BaLaH5 (C2/c)

This crystal was modelled from BaLaF5 (C2/c; itself a constructed crystal) by replacing F by H.

Method
We optimised the atoms and lattice with plane-wave HSE06 in our DFT code, keeping the symmetry. We then ran G0W0@HSE06 (VASP) on the result. For comparison we relaxed it with r2SCAN (our DFT code).

Computing times, on virtual CPUs of a shared AMD EPYC server
Method | k-points | One run
HSE06 (our DFT code) | 4×4×3 | 56 s on 1 CPU
r2SCAN (our DFT code) | 7×7×5 | 81 s on 1 CPU
mTASK (VASP) | 7×7×5 | not given
DD-r2SCANH+SOC (our DFT code) | 4×4×3 | 2.3 min on 6 CPUs
G0W0@HSE06 (VASP) | 2×2×2 | not given
evGW@r2SCAN (VASP) | 2×2×2 | not given
One run is the wall time to compute the 14-atom cell from scratch, at fixed geometry with those k-points, plus any analysis of its bands, orbitals and charges, which differs between methods. One run of DD-r2SCANH+SOC (our DFT code) leaves out the run for its permittivity. Semilocal runs correct the energies, forces and stresses of HSE06 (our DFT code) for a coarse k-mesh, and a single run's time leaves them out.

A machine-learned potential finds that this structure, once disturbed, distorts and gains at least 44 meV per atom. The G0W0@HSE06 gap is rough, as its basis and k-mesh aren't fully converged. The HSE06 k-mesh is coarse, which can put its gap about 0.05 eV off.

Properties
Band gap (eV): HSE06 gives 2.56, G0W0@HSE06 gives 3.44, r2SCAN gives 2.04
Formation energy (eV/atom): HSE06 gives −0.550, r2SCAN gives −0.577
Volume per atom (Å³): HSE06 gives 16.19, r2SCAN gives 16.23
Harmonic-mean electron mass (m_e): r2SCAN gives 1.375
Harmonic-mean hole mass (m_e): r2SCAN gives 0.83

In HSE06 the gap is indirect. evGW@r2SCAN tends to overestimate gaps. The self-consistent evGW@r2SCAN in the program VASP gives a band gap of 3.97 eV. mTASK in the program VASP disagrees on the band gap, giving 4.73 eV.

Stability
At 0 K, HSE06 finds it unstable, with imaginary vibration at the zone centre (down to 210i cm⁻¹).

Structure
{"space_group": "C2/c (No. 15)", "abc_angstrom": [4.407, 16.721, 6.156], "angles": [90, 91.91, 90], "sites": [["H", "4e", 0, 0.1307, 0.25], ["H", "8f", 0.0072, 0.686, 0.0107], ["H", "8f", 0.2241, 0.4584, 0.0955], ["Ba", "4e", 0, 0.1779, 0.75], ["La", "4e", 0, 0.5742, 0.25]]}